Relaxed structures from a DFT study of XeF2 adsorbed on hydroxylated rutile SnO2(110), with 4.7 terminal OH and 4.7 bridging OH per nm²

They can include metastable forms and reference structures, such as a clean host or a free molecule. Learned potentials proposed many of the starting structures, and made any amorphous part.

A slab (F2H24O108Sn48Xe), relaxed in r2SCAN+rVV10 with the first 90 atoms held:
183
Lattice="11.7086 0 0 4.0184 10.9974 0 0 0 36" pbc="T T F"
H 0.828 0.143 5.003
H 3.453 1.976 5.006
H 6.062 3.806 5
H 8.692 5.643 5.003
H 11.317 7.475 5.007
H 13.927 9.304 5.001
O 2.922 1.295 5.444
O 5.537 3.125 5.444
O 8.164 4.962 5.444
O 10.786 6.794 5.445
O 13.402 8.622 5.445
O 4.319 10.459 5.444
H 6.565 1.755 5.693
H 9.187 3.588 5.692
H 11.807 5.422 5.694
H 2.718 7.256 5.695
H 5.341 9.089 5.694
H 7.963 10.921 5.693
O 7.095 1.01 6.107
O 9.716 2.843 6.107
O 12.337 4.676 6.109
O 3.249 6.51 6.108
O 5.871 8.343 6.108
O 8.492 10.176 6.108
O 9.669 0.12 7.24
O 12.29 1.953 7.241
O 3.202 3.786 7.242
O 5.824 5.619 7.24
O 8.445 7.452 7.241
O 11.066 9.284 7.242
Sn 2.659 1.777 7.392
Sn 5.279 3.61 7.392
Sn 7.901 5.443 7.391
Sn 10.522 7.275 7.392
Sn 13.143 9.109 7.392
Sn 4.056 10.942 7.392
Sn 8.5 1.793 7.465
Sn 11.122 3.626 7.466
Sn 2.034 5.459 7.466
Sn 4.655 7.292 7.465
Sn 7.277 9.125 7.465
Sn 9.898 10.958 7.466
O 4.719 1.633 7.638
O 7.339 3.466 7.635
O 9.961 5.299 7.638
O 12.582 7.132 7.638
O 3.494 8.965 7.635
O 6.116 10.798 7.637
O 7.262 0.776 8.745
O 9.883 2.609 8.745
O 12.504 4.442 8.746
O 3.417 6.274 8.745
O 6.038 8.107 8.745
O 8.659 9.94 8.746
O 11.658 0.071 9.449
O 2.571 1.904 9.449
O 5.192 3.738 9.449
O 7.813 5.571 9.449
O 10.434 7.403 9.45
O 13.056 9.236 9.45
Sn 1.314 0.911 10.747
O 5.114 1.058 10.712
Sn 3.936 2.744 10.747
O 7.735 2.891 10.712
Sn 6.556 4.577 10.747
O 10.356 4.724 10.713
Sn 9.178 6.41 10.747
O 12.977 6.557 10.713
Sn 11.799 8.243 10.747
O 3.89 8.39 10.713
Sn 14.42 10.076 10.748
O 6.511 10.223 10.714
Sn 7.173 0.904 10.802
Sn 9.794 2.737 10.802
Sn 12.415 4.57 10.802
Sn 3.328 6.403 10.802
Sn 5.949 8.236 10.802
Sn 8.57 10.069 10.803
O 9.226 0.759 10.857
O 11.847 2.592 10.857
O 2.76 4.425 10.857
O 5.381 6.258 10.858
O 8.002 8.091 10.858
O 10.623 9.924 10.857
O 2.657 1.782 12.054
O 5.278 3.615 12.054
O 7.899 5.448 12.054
O 10.52 7.28 12.055
O 13.141 9.114 12.055
O 4.054 10.947 12.054
O 7.123 0.976 12.848
O 9.744 2.808 12.848
O 12.365 4.642 12.848
O 3.277 6.476 12.847
O 5.9 8.309 12.848
O 8.52 10.141 12.85
O 9.642 0.165 14.047
O 12.264 1.999 14.042
O 3.175 3.83 14.043
O 5.796 5.663 14.044
O 8.419 7.498 14.045
O 11.038 9.328 14.042
Sn 11.696 0.021 14.098
Sn 2.608 1.852 14.102
Sn 5.228 3.685 14.101
Sn 7.849 5.519 14.099
Sn 10.471 7.351 14.102
Sn 13.09 9.184 14.098
Sn 5.844 0.012 14.156
O 4.667 1.699 14.193
Sn 8.465 1.846 14.156
O 7.287 3.532 14.188
Sn 11.088 3.679 14.153
O 9.909 5.364 14.192
Sn 13.708 5.511 14.154
O 12.53 7.196 14.189
Sn 4.621 7.345 14.152
O 3.442 9.032 14.193
Sn 7.243 9.179 14.159
O 6.064 10.864 14.188
O 3.365 6.348 15.449
O 7.211 0.846 15.451
O 9.835 2.683 15.452
O 12.452 4.516 15.454
O 5.987 8.18 15.45
O 8.607 10.02 15.46
O 11.612 0.152 16.152
O 2.519 1.978 16.16
O 5.135 3.812 16.158
O 7.763 5.647 16.154
O 10.383 7.48 16.16
O 12.998 9.306 16.153
O 7.68 2.954 17.235
O 5.071 1.124 17.286
O 10.307 4.787 17.277
O 12.925 6.621 17.265
O 3.841 8.447 17.254
O 6.454 10.284 17.258
Sn 1.281 0.962 17.445
Sn 3.901 2.792 17.442
Sn 6.524 4.626 17.431
Sn 9.143 6.461 17.437
Sn 11.763 8.294 17.444
Sn 14.391 10.119 17.412
Sn 7.126 0.977 17.507
Sn 9.741 2.81 17.508
Sn 12.366 4.643 17.512
Sn 3.278 6.473 17.505
Sn 5.9 8.308 17.507
Sn 8.518 10.144 17.522
O 9.206 0.793 17.652
O 11.816 2.635 17.676
O 2.735 4.467 17.66
O 5.354 6.299 17.661
O 7.975 8.133 17.661
O 10.599 9.97 17.673
O 2.687 1.742 18.796
O 5.308 3.582 18.796
O 7.928 5.408 18.79
O 10.547 7.244 18.797
O 13.188 9.069 18.789
O 4.073 10.898 18.79
H 3.215 0.99 19.213
H 5.831 2.846 19.225
H 8.463 4.658 19.196
H 11.074 6.504 19.22
H 13.721 8.309 19.185
H 4.609 10.158 19.207
O 6.958 1.521 19.452
O 9.406 3.249 19.455
O 12.134 5.138 19.462
O 3.008 6.963 19.454
O 5.631 8.79 19.454
O 8.219 10.623 19.458
H 8.715 2.638 19.762
H 11.681 4.437 19.949
H 2.461 6.288 19.882
H 5.117 8.101 19.899
H 7.684 9.943 19.892
H 6.679 0.785 20.018
F 11.654 10.431 21.224
Xe 9.506 0.14 21.458
F 11.348 0.833 21.74

A slab (F2H24O108Sn48Xe), relaxed in r2SCAN+rVV10 with the first 90 atoms held:
183
Lattice="11.7086 0 0 4.0184 10.9974 0 0 0 36" pbc="T T F"
H 0.828 0.143 5.003
H 3.453 1.976 5.006
H 6.062 3.806 5
H 8.692 5.643 5.003
H 11.317 7.475 5.007
H 13.927 9.304 5.001
O 2.922 1.295 5.444
O 5.537 3.125 5.444
O 8.164 4.962 5.444
O 10.786 6.794 5.445
O 13.402 8.622 5.445
O 4.319 10.459 5.444
H 6.565 1.755 5.693
H 9.187 3.588 5.692
H 11.807 5.422 5.694
H 2.718 7.256 5.695
H 5.341 9.089 5.694
H 7.963 10.921 5.693
O 7.095 1.01 6.107
O 9.716 2.843 6.107
O 12.337 4.676 6.109
O 3.249 6.51 6.108
O 5.871 8.343 6.108
O 8.492 10.176 6.108
O 9.669 0.12 7.24
O 12.29 1.953 7.241
O 3.202 3.786 7.242
O 5.824 5.619 7.24
O 8.445 7.452 7.241
O 11.066 9.284 7.242
Sn 2.659 1.777 7.392
Sn 5.279 3.61 7.392
Sn 7.901 5.443 7.391
Sn 10.522 7.275 7.392
Sn 13.143 9.109 7.392
Sn 4.056 10.942 7.392
Sn 8.5 1.793 7.465
Sn 11.122 3.626 7.466
Sn 2.034 5.459 7.466
Sn 4.655 7.292 7.465
Sn 7.277 9.125 7.465
Sn 9.898 10.958 7.466
O 4.719 1.633 7.638
O 7.339 3.466 7.635
O 9.961 5.299 7.638
O 12.582 7.132 7.638
O 3.494 8.965 7.635
O 6.116 10.798 7.637
O 7.262 0.776 8.745
O 9.883 2.609 8.745
O 12.504 4.442 8.746
O 3.417 6.274 8.745
O 6.038 8.107 8.745
O 8.659 9.94 8.746
O 11.658 0.071 9.449
O 2.571 1.904 9.449
O 5.192 3.738 9.449
O 7.813 5.571 9.449
O 10.434 7.403 9.45
O 13.056 9.236 9.45
Sn 1.314 0.911 10.747
O 5.114 1.058 10.712
Sn 3.936 2.744 10.747
O 7.735 2.891 10.712
Sn 6.556 4.577 10.747
O 10.356 4.724 10.713
Sn 9.178 6.41 10.747
O 12.977 6.557 10.713
Sn 11.799 8.243 10.747
O 3.89 8.39 10.713
Sn 14.42 10.076 10.748
O 6.511 10.223 10.714
Sn 7.173 0.904 10.802
Sn 9.794 2.737 10.802
Sn 12.415 4.57 10.802
Sn 3.328 6.403 10.802
Sn 5.949 8.236 10.802
Sn 8.57 10.069 10.803
O 9.226 0.759 10.857
O 11.847 2.592 10.857
O 2.76 4.425 10.857
O 5.381 6.258 10.858
O 8.002 8.091 10.858
O 10.623 9.924 10.857
O 2.657 1.782 12.054
O 5.278 3.615 12.054
O 7.899 5.448 12.054
O 10.52 7.28 12.055
O 13.141 9.114 12.055
O 4.054 10.947 12.054
O 7.124 0.976 12.849
O 9.744 2.808 12.849
O 12.364 4.641 12.848
O 3.277 6.476 12.848
O 5.898 8.309 12.848
O 8.521 10.141 12.849
O 9.642 0.164 14.045
O 12.264 1.998 14.045
O 3.177 3.832 14.043
O 5.797 5.663 14.043
O 8.417 7.495 14.045
O 11.039 9.329 14.046
Sn 11.695 0.02 14.098
Sn 2.609 1.853 14.098
Sn 5.229 3.686 14.101
Sn 7.849 5.518 14.102
Sn 10.47 7.351 14.101
Sn 13.091 9.184 14.099
Sn 5.846 0.013 14.157
O 4.667 1.699 14.189
Sn 8.466 1.845 14.158
O 7.288 3.531 14.192
Sn 11.086 3.678 14.157
O 9.908 5.364 14.192
Sn 13.708 5.512 14.154
O 12.529 7.197 14.191
Sn 4.621 7.344 14.154
O 3.442 9.03 14.191
Sn 7.242 9.177 14.155
O 6.064 10.864 14.191
O 7.211 0.851 15.457
O 9.832 2.681 15.456
O 12.454 4.517 15.453
O 3.366 6.35 15.453
O 5.986 8.18 15.453
O 8.609 10.011 15.452
O 11.607 0.145 16.152
O 2.524 1.983 16.153
O 5.142 3.815 16.159
O 7.757 5.645 16.161
O 10.38 7.478 16.157
O 13.003 9.308 16.155
O 5.06 1.118 17.255
O 7.69 2.953 17.274
O 10.304 4.785 17.259
O 12.927 6.62 17.265
O 3.841 8.452 17.27
O 6.459 10.282 17.259
Sn 1.286 0.962 17.425
Sn 3.905 2.793 17.439
Sn 6.524 4.623 17.445
Sn 9.144 6.455 17.438
Sn 11.763 8.292 17.435
Sn 14.386 10.126 17.427
Sn 7.121 0.978 17.517
Sn 9.748 2.806 17.517
Sn 12.364 4.643 17.51
Sn 3.278 6.474 17.51
Sn 5.9 8.305 17.511
Sn 8.52 10.14 17.509
O 9.2 0.797 17.666
O 11.828 2.632 17.651
O 2.735 4.469 17.667
O 5.355 6.301 17.675
O 7.975 8.13 17.665
O 10.597 9.965 17.666
O 2.687 1.738 18.792
O 5.308 3.572 18.796
O 7.932 5.404 18.801
O 10.551 7.24 18.795
O 13.178 9.065 18.794
O 4.096 10.9 18.786
H 3.219 0.99 19.202
H 5.838 2.817 19.206
H 8.456 4.662 19.225
H 11.083 6.491 19.203
H 13.711 8.296 19.176
H 4.643 10.142 19.169
O 6.824 1.471 19.452
O 9.538 3.305 19.462
O 12.091 5.117 19.458
O 3.002 6.979 19.456
O 5.646 8.824 19.459
O 8.25 10.619 19.456
H 6.318 0.782 19.903
H 11.524 4.447 19.869
H 2.497 6.292 19.914
H 7.709 9.94 19.886
H 9.165 2.575 19.977
H 5.178 8.139 19.958
F 9.407 0.661 21.153
Xe 14.579 10.141 21.769
F 4.029 8.63 22.363
